Relaxed point defects in ScPdSb (F-43m)

Each is one defect in a periodic cell, named by the atoms that it adds and removes. Nearby atoms may have rearranged, and its site needn't be the most stable one. Unless it was free, the lattice is the bulk crystal's, which may come from another functional.

One Pd vacancy (Pd19Sb20Sc20), relaxed in r2SCAN:
59
Lattice="-3.171 6.3421 9.5131 9.5131 6.3421 3.171 3.171 6.3421 -9.5131" pbc="T T T"
Sc 3.253 6.423 -9.432
Sb 3.196 6.368 -6.366
Sb 6.318 9.487 -6.367
Pd 1.593 7.935 -4.759
Pd 11.104 11.106 -4.764
Sc 3.17 6.337 -3.167
Sb 3.172 9.513 -3.178
Sc 6.341 9.512 -3.173
Sb 9.514 9.513 -3.176
Sc 9.516 12.686 -3.171
Pd 1.594 4.749 -1.579
Pd 4.755 7.926 -1.583
Pd 1.581 11.104 -1.582
Pd 7.927 11.099 -1.584
Sb 0.024 3.145 0.026
Sc 0 6.34 0.001
Sb 3.17 6.329 0.004
Sc 6.342 6.339 0.007
Sb 0.003 9.526 0.002
Sc 3.171 9.515 0.001
Sb 6.341 9.514 0.007
Sc 9.514 9.511 0.004
Sb 3.146 12.71 0.025
Sc 6.339 12.686 0.002
Sb 9.519 12.684 0.002
Sc 9.519 15.859 0.001
Sc 3.091 3.09 0.083
Pd 4.754 4.752 1.582
Pd 1.585 7.928 1.586
Pd 7.931 7.92 1.594
Pd 4.751 11.106 1.595
Pd 7.929 14.271 1.587
Sc 0.08 3.09 3.09
Sc 3.089 12.765 3.092
Sb 0.001 6.329 3.169
Sc 3.171 6.34 3.171
Sb 6.35 6.343 3.172
Sc 0 9.515 3.172
Sb 3.168 9.526 3.171
Sc 6.338 9.518 3.171
Sb 6.334 12.685 3.172
Sc 6.345 15.86 3.173
Pd 1.577 4.749 4.752
Pd -1.585 7.926 4.756
Pd 4.755 7.929 4.756
Pd 1.59 11.104 4.755
Pd 7.93 11.093 4.762
Pd 4.753 14.262 4.75
Sc 0.001 6.338 6.34
Sb 3.165 6.342 6.342
Sc 3.165 9.517 6.343
Sb 6.354 9.51 6.343
Sb 3.171 12.687 6.331
Sc 6.342 12.681 6.337
Sb -0.001 9.513 6.351
Pd 1.578 7.935 7.932
Pd 4.757 11.099 7.928
Sb 3.159 9.511 9.514
Sb 6.342 12.687 9.526
